Relaxed point defects in In4SnSe8 (P-4)

Each is one defect in a periodic cell, named by the atoms that it adds and removes. Nearby atoms may have rearranged, and its site needn't be the most stable one. Unless it was free, the lattice is the bulk crystal's, which may come from another functional.

Se in place of one Sn atom (In16Se33Sn3, charge +1, atomic moments summing to 0.6 μB), relaxed in r2SCAN+rVV10:
52
Lattice="-11.6854 0 0 0 -11.6854 0 -5.8427 -5.8427 11.1669" pbc="T T T"
In -5.847 -11.685 0.014
In -8.768 -8.759 0.026
In -5.848 -5.831 0.026
In -2.936 -2.912 0.01
Se -10.093 -10.383 1.594
Se -4.234 -10.349 1.598
Se -7.449 -7.162 1.601
Se -1.589 -7.204 1.59
Se -10.081 -4.531 1.581
Se -4.223 -4.525 1.602
Se -7.447 -1.349 1.591
Se -1.577 -1.321 1.577
In -11.661 -8.779 3.045
In -5.844 -8.751 3.049
In -11.7 -2.944 3.009
In -5.837 -2.933 3.047
Se -4.205 -13.069 4.213
Se -7.479 -10.301 4.21
Se -4.198 -7.207 4.216
Se -13.318 -4.473 4.213
Se -7.487 -4.476 4.204
Se -10.056 -13.091 4.279
Se -13.263 -10.366 4.33
Se -10.037 -7.271 4.275
Se -11.667 -11.738 5.578
Sn -5.843 -11.687 5.576
Sn -11.685 -5.852 5.596
Sn -5.839 -5.834 5.603
Se -10.33 -10.092 6.792
Se -13.1 -13.336 6.851
Se -7.203 -13.345 6.948
Se -4.479 -10.02 6.926
Se -13.054 -7.5 6.966
Se -7.193 -7.487 6.99
Se -10.339 -4.183 6.953
Se -4.467 -4.174 6.96
In -14.617 -11.656 8.092
In -8.76 -11.703 8.094
In -14.604 -5.838 8.102
In -8.774 -5.826 8.094
Se -13.039 -15.932 9.601
Se -7.198 -15.912 9.568
Se -16.167 -13.265 9.583
Se -10.368 -13.243 9.569
Se -13.015 -10.102 9.568
Se -7.209 -10.084 9.571
Se -16.188 -7.431 9.572
Se -10.35 -7.428 9.58
In -5.847 -5.828 11.132
In -8.787 -14.599 11.154
In -5.856 -11.686 11.152
In -14.609 -8.765 11.154

Se in place of one In atom (In15Se33Sn4, charge +1), loosely relaxed in r2SCAN+rVV10:
52
Lattice="-11.6854 0 0 0 -11.6854 0 -5.8427 -5.8427 11.1669" pbc="T T T"
In -8.773 -8.776 0.013
In -2.932 -8.791 0.008
In -8.803 -2.961 0.006
In -11.605 -0.03 0.016
In -0.075 -5.815 0.063
Se -4.207 -4.515 1.542
Se -9.877 -10.538 1.56
Se -4.258 -10.383 1.587
Se -7.413 -7.174 1.561
Se -1.787 -7.07 1.622
Se -10.124 -4.519 1.646
Se -7.432 -1.384 1.558
Se -1.558 -1.313 1.612
Se -11.732 -8.752 2.977
In -5.837 -8.763 3.013
In -5.827 -2.961 3.007
In -11.694 -2.905 3.115
Se -4.155 -13.135 4.168
Se -10.112 -12.918 4.216
Se -7.457 -10.326 4.201
Se -4.213 -7.209 4.217
Se -13.308 -4.547 4.213
Se -7.514 -4.453 4.17
Se -10.151 -7.536 4.283
Se -13.366 -9.857 4.437
Sn -5.765 -11.693 5.501
Sn -5.901 -5.861 5.545
Sn -11.724 -11.584 5.641
Sn -11.72 -5.877 5.66
Se -4.157 -10.055 6.646
Se -7.42 -7.505 6.769
Se -10.24 -4.21 6.834
Se -13.06 -13.314 6.916
Se -7.096 -13.275 6.982
Se -4.558 -4.238 6.963
Se -10.339 -10.009 7.055
Se -13.01 -7.476 7.121
In -8.729 -11.679 8.091
In -14.664 -5.833 8.145
In -8.729 -5.804 8.15
In -14.632 -11.729 8.167
Se -13.034 -15.896 9.542
Se -10.319 -13.299 9.545
Se -16.233 -7.509 9.544
Se -7.134 -15.935 9.622
Se -16.236 -13.25 9.644
Se -13.049 -10.115 9.594
Se -7.159 -10.063 9.574
Se -10.327 -7.385 9.595
In -11.732 -17.505 11.146
In -11.65 -11.701 11.13
In -8.741 -8.713 11.165

Sn in place of one Se atom (In16Se31Sn5, charge -2), relaxed in r2SCAN+rVV10:
52
Lattice="-11.6854 0 0 0 -11.6854 0 -5.8427 -5.8427 11.1669" pbc="T T T"
In -0.021 -5.884 0.02
In -11.466 -11.5 0.135
In -8.948 -9.023 0.215
Se -4.282 -10.324 1.52
Se -7.421 -7.137 1.501
Se -4.156 -4.615 1.53
Se -7.292 -1.439 1.494
Se -1.674 -1.318 1.508
Se -1.58 -7.228 1.61
Se -10.135 -4.43 1.562
Sn -9.622 -10.93 2.192
In -11.529 -8.968 2.932
In -5.868 -8.691 2.944
In -5.706 -3.007 2.988
In -11.836 -2.883 2.965
Se -4.169 -13.003 4.124
Se -10.129 -7.083 4.107
Se -4.202 -7.254 4.232
Se -7.435 -4.421 4.194
Se -7.441 -10.214 4.288
Se -13.408 -4.398 4.253
Se -10.186 -13.16 4.355
Se -13.411 -10.131 4.371
Sn -11.714 -5.799 5.541
Sn -5.812 -11.726 5.571
Sn -11.83 -11.628 5.615
Sn -5.84 -5.85 5.573
Se -7.226 -13.363 6.903
Se -10.297 -10.032 6.89
Se -7.243 -7.473 6.93
Se -13.049 -7.448 6.936
Se -10.332 -4.157 6.919
Se -4.484 -4.193 6.927
Se -13.084 -13.301 7.04
Se -4.546 -10.054 6.997
In -8.75 -11.683 8.055
In -14.593 -5.816 8.12
In -8.775 -5.794 8.078
In -14.66 -11.663 8.18
Se -13.046 -15.863 9.526
Se -10.319 -13.256 9.541
Se -16.225 -7.415 9.478
Se -10.353 -7.436 9.525
Se -7.208 -15.959 9.563
Se -7.189 -10.117 9.575
Se -13.03 -10.047 9.571
Se -16.142 -13.256 9.66
In -11.696 -5.782 11.037
In -8.725 -14.589 11.128
In -11.692 -11.683 11.113
In -8.781 -8.762 11.128
In -14.684 -8.706 11.087

Sn in place of one Se atom (In16Se31Sn5, charge -1, atomic moments summing to 0.6 μB), loosely relaxed in r2SCAN+rVV10:
52
Lattice="-11.6854 0 0 0 -11.6854 0 -5.8427 -5.8427 11.1669" pbc="T T T"
In -2.873 -8.771 0.007
In -11.675 -5.927 0.031
In -11.535 -11.657 0.091
In -8.709 -8.977 0.182
Se -4.279 -10.355 1.544
Se -7.385 -7.109 1.549
Se -4.195 -4.561 1.545
Se -7.388 -1.378 1.467
Se -1.703 -1.348 1.494
Se -1.571 -7.223 1.639
Se -10.107 -4.455 1.558
Sn -9.82 -10.708 2.099
In -11.804 -2.892 2.913
In -5.849 -8.716 2.98
In -5.789 -2.954 2.97
In -11.633 -8.858 3.148
Se -4.216 -13.007 4.124
Se -10.17 -12.948 4.106
Se -7.501 -10.231 4.233
Se -10.111 -7.044 4.184
Se -7.452 -4.446 4.171
Se -4.182 -7.287 4.267
Se -13.378 -4.333 4.271
Se -13.47 -10.125 4.462
Sn -5.871 -11.731 5.557
Sn -11.821 -11.628 5.622
Sn -5.83 -5.842 5.555
Sn -11.704 -5.724 5.59
Se -7.239 -13.397 6.897
Se -10.286 -10.059 6.913
Se -7.229 -7.461 6.925
Se -4.481 -4.18 6.911
Se -10.284 -4.094 6.935
Se -13.043 -13.346 7.012
Se -4.558 -10.113 7.013
Se -13.023 -7.408 6.954
In -8.752 -11.729 8.071
In -14.62 -5.815 8.115
In -8.743 -5.77 8.075
In -14.668 -11.749 8.163
Se -16.236 -7.46 9.448
Se -12.984 -15.89 9.495
Se -13.038 -10.098 9.534
Se -10.332 -7.437 9.492
Se -7.166 -15.962 9.603
Se -10.312 -13.284 9.584
Se -7.169 -10.171 9.578
Se -16.11 -13.354 9.704
In -11.667 -5.821 11.042
In -11.669 -11.67 11.116
In -8.782 -8.797 11.086
In -14.67 -8.746 11.05

Sn in place of one In atom (In15Se32Sn5, charge -1), relaxed in r2SCAN+rVV10:
52
Lattice="-11.6854 0 0 0 -11.6854 0 -5.8427 -5.8427 11.1669" pbc="T T T"
In -5.814 -5.936 0.007
In -3.029 -2.956 0.057
Sn -11.495 -0.383 0.282
Se -1.606 -7.106 1.547
Se -10.14 -4.406 1.498
Se -7.48 -1.33 1.477
Se -4.285 -10.328 1.557
Se -7.443 -7.175 1.584
Se -4.304 -4.575 1.625
Se -10.036 -10.149 1.705
Se -1.959 -1.438 1.819
In -11.838 -2.939 3.034
In -5.88 -2.891 2.98
In -5.905 -8.799 3.067
In -11.684 -8.626 3.063
Se -10.135 -13.064 4.114
Se -4.227 -13.021 4.117
Se -7.503 -10.369 4.243
Se -13.341 -10.2 4.197
Se -4.24 -7.26 4.226
Se -9.952 -7.199 4.233
Se -7.51 -4.399 4.204
Se -13.259 -4.59 4.312
Sn -11.711 -11.648 5.514
Sn -5.865 -5.811 5.54
Sn -5.843 -11.737 5.618
Sn -11.507 -5.817 5.666
Se -13.067 -13.308 6.882
Se -10.327 -10.037 6.907
Se -7.222 -7.462 6.917
Se -4.47 -4.169 6.877
Se -7.248 -13.381 6.994
Se -4.542 -10.035 7.013
Se -12.901 -7.467 6.988
Se -10.196 -4.139 7.055
In -14.576 -5.842 7.976
In -14.587 -11.653 8.073
In -8.779 -11.682 8.068
In -8.655 -5.806 8.214
Se -16.075 -7.595 9.221
Se -16.196 -13.235 9.545
Se -13.093 -15.898 9.557
Se -10.279 -13.317 9.582
Se -12.95 -10.172 9.575
Se -7.268 -10.04 9.584
Se -10.34 -7.412 9.58
Se -7.032 -16.125 9.804
In -14.604 -8.748 10.993
In -11.711 -17.483 11.109
In -5.855 -11.637 11.105
In -8.678 -14.652 11.165
In -14.652 -14.559 11.164

In in place of one Se atom (In17Se31Sn4, charge +1), relaxed in r2SCAN+rVV10:
52
Lattice="-11.6854 0 0 0 -11.6854 0 -5.8427 -5.8427 11.1669" pbc="T T T"
In -5.881 -5.791 0.024
In -0.006 -5.818 0.011
In -2.943 -2.897 0.045
In -2.852 -8.722 0.064
Se -9.95 -10.519 1.423
Se -4.281 -10.363 1.527
Se -7.521 -7.185 1.531
Se -7.434 -1.325 1.492
Se -10.089 -4.475 1.568
Se -4.24 -4.524 1.624
Se -1.601 -1.337 1.625
Se -1.4 -7.258 1.68
In -5.858 -8.736 2.907
In -11.36 -8.909 3.016
In -5.876 -2.895 2.986
In -11.7 -2.938 3.102
Se -7.523 -10.254 4.145
Se -13.305 -10.219 4.11
Se -7.569 -4.443 4.123
Se -10.067 -12.999 4.206
Se -4.258 -13.039 4.204
Se -4.232 -7.269 4.205
Se -13.131 -4.64 4.287
In -9.54 -8.18 5.081
Sn -5.895 -5.819 5.425
Sn -11.798 -11.685 5.497
Sn -5.857 -11.642 5.59
Sn -11.368 -5.899 5.713
Se -7.473 -7.452 6.766
Se -7.295 -13.274 6.891
Se -4.463 -9.975 6.88
Se -13.033 -13.301 6.99
Se -10.477 -9.982 7.003
Se -13.076 -7.443 6.963
Se -4.697 -4.235 6.969
Se -10.344 -4 7.145
In -14.665 -5.823 8.007
In -14.634 -11.638 8.076
In -8.762 -11.622 8.128
In -8.776 -5.656 8.181
Se -13.06 -15.891 9.452
Se -16.226 -13.218 9.53
Se -16.247 -7.463 9.498
Se -7.116 -15.901 9.628
Se -13.033 -10.069 9.56
Se -7.203 -10.054 9.602
Se -10.294 -7.389 9.567
Se -10.302 -13.202 9.651
In -14.644 -14.621 11.05
In -11.733 -5.794 11.047
In -14.648 -8.744 11.101
In -5.852 -5.924 11.145

In in place of one Se atom (In17Se31Sn4, charge +3), loosely relaxed in r2SCAN+rVV10:
52
Lattice="-11.6854 0 0 0 -11.6854 0 -5.8427 -5.8427 11.1669" pbc="T T T"
In -8.799 -8.746 0.043
In -11.71 -5.855 0.049
In -2.789 -8.806 0.123
Se -1.661 -1.197 1.421
Se -10.062 -10.459 1.524
Se -4.179 -4.498 1.496
Se -7.418 -1.408 1.53
Se -4.226 -10.421 1.598
Se -7.463 -7.148 1.606
Se -10.106 -4.503 1.6
Se -1.415 -7.263 1.76
In -11.735 -2.766 2.792
In -5.77 -8.729 2.907
In -5.754 -2.935 2.981
In -11.424 -8.825 3.204
Se -13.443 -4.273 3.937
Se -7.433 -10.4 4.009
Se -10.074 -13.053 4.144
Se -7.461 -4.497 4.065
Se -4.174 -13.073 4.239
Se -13.303 -10.201 4.334
Se -4.162 -7.334 4.292
In -9.227 -8.619 5.071
Sn -5.859 -5.871 5.441
Sn -11.759 -11.785 5.524
Sn -5.799 -11.705 5.6
Sn -12.252 -4.455 6.115
Se -9.839 -3.91 6.436
Se -7.466 -7.494 6.798
Se -12.796 -6.835 6.82
Se -7.225 -13.34 6.884
Se -4.387 -10.064 6.895
Se -10.392 -10.147 7.045
Se -4.669 -4.284 6.997
Se -12.843 -13.414 7.209
In -14.72 -11.815 8.144
In -8.965 -5.705 8.067
In -8.707 -11.774 8.209
In -14.755 -5.895 8.171
Se -7.226 -15.918 9.485
Se -13.057 -10.194 9.517
Se -16.229 -7.557 9.536
Se -10.443 -7.386 9.472
Se -13.136 -15.963 9.607
Se -16.281 -13.345 9.613
Se -7.164 -10.114 9.573
Se -10.262 -13.349 9.698
In -8.794 -8.693 11.044
In -5.829 -5.811 11.021
In -14.582 -8.841 11.126
In -11.713 -17.514 11.152
In -11.67 -11.7 11.159

In in place of one Se atom (In17Se31Sn4, charge +5), relaxed in r2SCAN+rVV10:
52
Lattice="-11.6854 0 0 0 -11.6854 0 -5.8427 -5.8427 11.1669" pbc="T T T"
In -2.852 -8.707 0.025
In -11.694 -5.812 0.032
In -5.873 -11.683 0.051
In -8.776 -2.924 0.072
Se -10.03 -10.286 1.44
Se -4.138 -4.496 1.457
Se -1.632 -1.22 1.49
Se -4.151 -10.394 1.575
Se -7.368 -7.143 1.571
Se -7.388 -1.407 1.648
Se -1.494 -7.183 1.689
Se -10.091 -4.525 1.65
In -5.828 -8.876 2.87
In -11.708 -2.799 2.881
In -5.708 -3.01 3.001
In -11.476 -8.72 3.104
Se -7.656 -10.394 3.909
Se -13.431 -4.352 4.023
Se -13.29 -10.258 4.122
Se -7.258 -4.785 4.055
Se -10.062 -13.018 4.168
Se -4.224 -12.993 4.234
Se -4.203 -8.222 5.023
In -9.345 -8.5 5.07
Sn -6.065 -11.78 5.418
Sn -11.771 -11.726 5.499
Sn -5.816 -6.046 5.682
Sn -12.064 -5.051 5.943
Se -9.947 -3.938 6.527
Se -4.89 -9.782 6.785
Se -7.588 -7.523 6.911
Se -12.845 -7.214 6.906
Se -4.49 -4.345 6.933
Se -7.215 -13.353 6.981
Se -13.155 -13.233 6.975
Se -10.442 -10.074 7.029
In -14.632 -11.479 8.063
In -8.778 -11.726 8.174
In -8.954 -5.648 8.188
In -14.618 -5.878 8.277
Se -7.184 -15.853 9.49
Se -16.186 -13.123 9.484
Se -7.146 -10.111 9.517
Se -13.046 -9.955 9.537
Se -10.411 -7.365 9.538
Se -12.981 -15.93 9.557
Se -10.365 -13.307 9.586
Se -16.205 -7.473 9.606
In -8.717 -8.667 11.047
In -5.848 -17.435 11.094
In -14.567 -14.486 11.051
In -11.67 -11.613 11.084

In in place of one Se atom (In17Se31Sn4, charge -1), relaxed in r2SCAN+rVV10:
52
Lattice="-11.6854 0 0 0 -11.6854 0 -5.8427 -5.8427 11.1669" pbc="T T T"
In -8.84 -2.921 0.108
Se -10.065 -10.449 1.459
Se -7.473 -7.181 1.51
Se -1.646 -7.176 1.511
Se -1.653 -1.299 1.52
Se -4.286 -10.345 1.561
Se -4.222 -4.592 1.553
Se -10.21 -4.541 1.648
Se -7.39 -1.373 1.649
In -5.833 -8.693 2.964
In -5.81 -3.031 3.023
In -11.397 -8.46 3.077
In -11.82 -2.886 3.068
Se -13.298 -10.166 3.986
Se -10.122 -13.001 4.16
Se -7.449 -10.251 4.204
Se -7.489 -4.558 4.228
Se -4.076 -13.393 4.33
Se -4.181 -7.257 4.262
Se -13.403 -4.314 4.384
In -9.214 -8.112 5.087
Sn -11.84 -11.606 5.411
Sn -11.486 -5.922 5.388
Sn -5.727 -11.773 5.476
Sn -5.784 -5.833 5.611
Se -7.248 -13.318 6.85
Se -13.096 -13.218 6.926
Se -10.451 -10.007 6.95
Se -4.526 -10.021 6.885
Se -13.043 -7.476 6.894
Se -10.406 -4.101 7.017
Se -7.165 -7.424 7.122
Se -4.527 -4.236 7.102
In -8.767 -11.66 8.001
In -14.612 -11.56 8.104
In -14.562 -5.914 8.097
In -8.827 -5.685 8.119
Se -13.02 -15.93 9.536
Se -10.407 -13.215 9.468
Se -7.229 -10.07 9.526
Se -7.206 -15.882 9.586
Se -16.168 -13.193 9.555
Se -13.066 -10.007 9.635
Se -16.2 -7.511 9.575
Se -10.36 -7.398 9.564
In -14.658 -14.659 11.109
In -8.842 -14.543 11.111
In -11.703 -11.668 11.104
In -5.921 -11.685 11.136
In -8.804 -8.766 11.146
In -5.856 -5.853 11.098
In -11.733 -5.843 11.151

In in place of one Se atom (In17Se31Sn4, charge -3), loosely relaxed in r2SCAN+rVV10:
52
Lattice="-11.6854 0 0 0 -11.6854 0 -5.8427 -5.8427 11.1669" pbc="T T T"
In -3.105 -8.729 0.042
In -11.707 -6.159 0.094
In -5.885 -0.191 0.104
In -8.899 -2.95 0.161
Se -10.1 -10.388 1.396
Se -7.54 -7.146 1.403
Se -1.657 -1.258 1.424
Se -4.264 -4.53 1.477
Se -4.372 -10.387 1.618
Se -1.882 -7.205 1.672
Se -10.235 -4.507 1.709
Se -7.461 -1.472 1.769
In -5.88 -8.609 2.892
In -11.828 -2.817 2.995
In -11.469 -8.459 3.104
In -5.857 -3.143 3.128
Se -4.038 -7.25 3.895
Se -13.258 -10.269 4.042
Se -10.073 -13.033 4.109
Se -7.52 -10.054 4.231
Se -4.071 -13.438 4.313
Se -13.445 -4.202 4.344
Se -7.368 -4.756 4.368
In -9.237 -7.988 5.181
Sn -11.481 -5.816 5.326
Sn -5.742 -11.712 5.362
Sn -11.729 -11.635 5.456
Sn -5.528 -6.027 5.765
Se -7.279 -13.259 6.747
Se -13.063 -7.406 6.769
Se -4.551 -9.994 6.851
Se -13.062 -13.209 6.964
Se -10.403 -9.964 6.999
Se -10.444 -4.026 7.008
Se -7.325 -7.462 7.258
Se -4.474 -4.12 7.286
In -14.647 -11.57 8.046
In -8.683 -11.591 8.035
In -14.452 -5.804 8.094
In -8.873 -5.621 8.11
Se -16.138 -13.337 9.354
Se -10.369 -13.182 9.47
Se -10.355 -7.41 9.523
Se -12.871 -16.01 9.636
Se -7.287 -15.804 9.613
Se -7.135 -10.191 9.628
Se -13.144 -9.984 9.62
Se -16.109 -7.462 9.556
In -14.638 -14.684 10.985
In -11.724 -11.636 11.049
In -5.847 -5.816 11.007
In -8.763 -8.782 11.054

In in place of one Se atom (In17Se31Sn4, charge +2, atomic moments summing to 0.6 μB), relaxed in r2SCAN+rVV10:
52
Lattice="-11.6854 0 0 0 -11.6854 0 -5.8427 -5.8427 11.1669" pbc="T T T"
In -5.88 -5.782 0.009
In -11.677 -0.036 0.005
In -2.861 -8.724 0.059
In -2.935 -2.901 0.062
Se -9.976 -10.423 1.492
Se -4.262 -10.361 1.546
Se -7.514 -7.163 1.534
Se -7.46 -1.312 1.504
Se -10.069 -4.486 1.558
Se -4.257 -4.513 1.629
Se -1.589 -1.322 1.627
Se -1.436 -7.205 1.664
In -5.838 -8.712 2.885
In -11.454 -8.825 3.038
In -5.89 -2.878 2.996
In -11.671 -2.93 3.055
Se -7.53 -10.279 4.071
Se -7.568 -4.436 4.143
Se -10.047 -13.031 4.223
Se -4.282 -12.971 4.176
Se -13.301 -10.201 4.167
Se -4.228 -7.29 4.239
Se -13.18 -4.61 4.217
In -9.383 -8.38 5.084
Sn -5.884 -5.81 5.428
Sn -11.782 -11.717 5.502
Sn -5.878 -11.636 5.616
Sn -11.494 -5.891 5.649
Se -7.46 -7.456 6.791
Se -7.31 -13.285 6.885
Se -4.51 -9.971 6.926
Se -13.068 -7.483 6.937
Se -4.644 -4.225 6.938
Se -13.057 -13.314 6.975
Se -10.459 -10.023 7.018
Se -10.319 -4.086 7.034
In -14.622 -5.801 8.011
In -14.651 -11.649 8.068
In -8.743 -11.639 8.169
In -8.802 -5.714 8.231
Se -13.031 -15.887 9.474
Se -16.236 -13.243 9.517
Se -13.041 -10.075 9.541
Se -16.208 -7.402 9.514
Se -7.134 -15.906 9.615
Se -10.314 -13.222 9.639
Se -7.193 -10.037 9.605
Se -10.326 -7.417 9.592
In -11.729 -17.483 11.086
In -14.63 -14.597 11.052
In -14.634 -8.743 11.095
In -17.512 -11.656 11.152

In in place of one Se atom (In17Se31Sn4, charge -2, atomic moments summing to 0.6 μB), loosely relaxed in r2SCAN+rVV10:
52
Lattice="-11.6854 0 0 0 -11.6854 0 -5.8427 -5.8427 11.1669" pbc="T T T"
In -3.05 -8.723 0.028
In -5.883 -0.088 0.035
In -0.063 -5.953 0.054
In -8.891 -2.937 0.141
Se -10.045 -10.491 1.375
Se -7.522 -7.165 1.456
Se -4.245 -4.582 1.507
Se -1.665 -1.275 1.481
Se -4.341 -10.348 1.622
Se -1.704 -7.223 1.601
Se -10.224 -4.537 1.697
Se -7.448 -1.416 1.702
In -5.878 -8.643 2.948
In -11.268 -8.466 3.001
In -5.836 -3.066 3.03
In -11.833 -2.855 3.046
Se -13.158 -10.129 4.021
Se -10.081 -13.033 4.116
Se -4.162 -7.216 4.137
Se -7.507 -10.153 4.232
Se -4.075 -13.426 4.313
Se -7.465 -4.597 4.276
Se -13.457 -4.245 4.363
In -9.254 -8.078 5.213
Sn -11.543 -5.914 5.341
Sn -5.743 -11.752 5.41
Sn -11.744 -11.615 5.449
Sn -5.705 -5.84 5.665
Se -7.254 -13.299 6.809
Se -4.531 -10.01 6.834
Se -13.094 -13.212 6.931
Se -13.086 -7.463 6.852
Se -10.442 -4.108 6.957
Se -10.409 -9.999 7.05
Se -7.197 -7.411 7.16
Se -4.505 -4.174 7.2
In -8.689 -11.634 8.05
In -14.639 -11.567 8.069
In -14.513 -5.858 8.112
In -8.868 -5.67 8.107
Se -16.174 -13.23 9.505
Se -10.359 -13.207 9.481
Se -16.171 -7.51 9.542
Se -10.352 -7.429 9.517
Se -12.928 -15.948 9.55
Se -7.273 -15.855 9.599
Se -7.157 -10.108 9.586
Se -13.123 -10.007 9.638
In -14.64 -14.684 11.03
In -5.875 -5.863 11.027
In -11.724 -11.67 11.07
In -8.794 -8.772 11.107

In in place of one Sn atom (In17Se32Sn3, charge -3), relaxed in r2SCAN+rVV10:
52
Lattice="-11.6854 0 0 0 -11.6854 0 -5.8427 -5.8427 11.1669" pbc="T T T"
In -8.868 -8.779 0.048
In -5.78 -6.072 0.043
In -3.009 -2.946 0.056
In -11.623 -0.242 0.14
Se -4.282 -10.295 1.532
Se -1.615 -7.159 1.518
Se -10.137 -4.452 1.526
Se -7.464 -1.319 1.525
Se -10.099 -10.346 1.649
Se -4.298 -4.514 1.627
Se -7.56 -7.234 1.66
Se -1.767 -1.402 1.7
In -11.712 -8.751 3.039
In -5.845 -2.873 3.007
In -5.931 -8.795 3.061
In -11.762 -2.925 3.103
Se -9.96 -7.225 4.028
Se -4.13 -13.057 4.079
Se -10.069 -13.1 4.163
Se -13.392 -10.222 4.168
Se -4.254 -7.271 4.232
Se -7.501 -4.373 4.232
Se -7.421 -10.408 4.299
Se -13.259 -4.594 4.261
In -11.715 -11.658 5.543
Sn -5.866 -5.815 5.544
Sn -11.508 -5.894 5.619
Sn -5.679 -11.719 5.667
Se -13.123 -13.329 6.943
Se -7.273 -7.437 6.907
Se -4.482 -4.183 6.904
Se -7.188 -13.331 7.004
Se -10.344 -9.978 6.956
Se -13.026 -7.501 6.962
Se -4.459 -9.951 7.118
Se -10.302 -4.115 7.076
In -8.787 -11.645 7.985
In -14.583 -5.837 8.027
In -14.515 -11.615 8.122
In -8.703 -5.747 8.165
Se -10.269 -13.369 9.41
Se -16.12 -7.485 9.445
Se -13.097 -15.895 9.594
Se -16.173 -13.22 9.582
Se -7.263 -10.058 9.599
Se -10.327 -7.381 9.586
Se -7.077 -16.029 9.695
Se -12.929 -10.145 9.663
In -11.71 -17.491 11.132
In -8.735 -14.607 11.079
In -5.868 -11.65 11.126
In -14.59 -8.782 11.083

Sn in place of one In atom (In31Se64Sn9, charge +1), relaxed in r2SCAN+rVV10:
104
Lattice="0 11.6854 -11.1669 11.6854 0 -11.1669 -11.6854 0 -11.1669" pbc="T T T"
In 0.007 8.745 -30.444
Se 1.655 10.325 -29.316
Sn 0.047 11.664 -27.899
Se -1.389 10.052 -26.586
Se 1.346 7.492 -26.544
Se 4.477 10.038 -26.55
In 2.94 11.683 -25.38
Se 1.336 4.248 -23.923
Se -1.348 7.433 -23.909
Se 4.497 7.431 -23.915
Se -4.503 10.095 -23.919
Se 1.343 10.095 -23.909
Se 7.184 10.097 -23.915
In 0.034 5.874 -22.36
In -8.763 8.758 -22.325
In -2.924 8.775 -22.325
In 2.929 8.769 -22.327
In 8.753 8.762 -22.331
In 5.831 11.676 -22.335
Se 1.578 1.359 -20.756
Se -1.578 4.478 -20.753
Se -4.247 7.173 -20.753
Se -7.436 10.353 -20.75
Se 4.262 4.52 -20.732
Se 1.597 7.176 -20.738
Se 7.445 7.172 -20.739
Se 10.095 10.345 -20.74
Se -1.597 10.357 -20.74
Se 4.242 10.355 -20.736
In -5.854 2.922 -19.274
Sn 0 2.916 -19.339
In 5.862 2.916 -19.272
In -5.842 8.761 -19.27
In 0.001 8.777 -19.277
In 5.843 8.762 -19.285
Se -1.651 7.194 -18.158
Se -1.616 1.434 -18.117
Se 4.197 1.38 -18.13
Se 1.618 4.392 -18.113
Se -4.195 4.458 -18.125
Se 7.501 4.461 -18.104
Se -7.495 7.215 -18.126
Se 4.189 7.233 -18.109
Se 10.036 7.229 -18.104
Se -4.191 10.306 -18.122
Se 1.65 10.296 -18.098
Se 7.496 10.29 -18.105
Sn -5.841 5.845 -16.765
Sn 5.838 5.84 -16.765
Sn -5.847 11.679 -16.765
Sn -0.049 5.853 -16.737
Se 1.36 1.643 -15.354
Se 7.189 1.644 -15.382
Se -4.451 1.652 -15.418
Se -7.193 4.2 -15.376
Se -1.365 4.2 -15.351
Se 4.449 4.189 -15.414
Se 10.338 4.194 -15.371
Se -4.478 7.492 -15.39
Se 1.385 7.47 -15.43
Se 7.189 7.477 -15.367
Se -1.349 10.036 -15.371
Se 4.493 10.055 -15.36
In -8.76 5.853 -14.258
In -2.933 11.677 -14.258
In -2.927 0.009 -14.221
In 2.922 5.833 -14.223
In 8.771 5.84 -14.249
In -2.942 5.853 -14.213
Se 10.345 1.594 -12.759
Se 4.498 7.433 -12.753
Se -7.186 1.588 -12.745
Se -1.346 1.587 -12.738
Se 4.511 1.6 -12.743
Se -4.511 4.245 -12.744
Se 1.341 4.255 -12.74
Se 7.186 4.261 -12.748
Se -1.34 7.437 -12.744
Se 1.349 10.097 -12.747
In -5.835 0.003 -11.166
In 0.004 0.003 -11.159
In -2.921 2.93 -11.155
In 2.918 2.918 -11.156
In 8.722 2.875 -11.188
In -8.724 2.972 -11.184
In -0.008 5.842 -11.16
In 5.832 5.843 -11.166
In -5.834 5.855 -11.17
In -0.037 11.654 -11.198
Se -4.24 1.329 -9.58
Se 1.599 1.329 -9.571
Se 7.43 1.319 -9.568
Se -1.597 4.514 -9.569
Se 4.244 4.51 -9.578
Se 1.602 7.167 -9.576
In -0.001 2.92 -8.11
Se -1.655 1.38 -6.956
Se 1.654 4.457 -6.952
Se 4.188 1.379 -6.943
Sn -0.009 0.004 -5.595
Sn 5.845 -0.001 -5.598
Sn 0.006 5.836 -5.597
Se 1.344 1.652 -4.209
In 2.914 0.014 -3.082
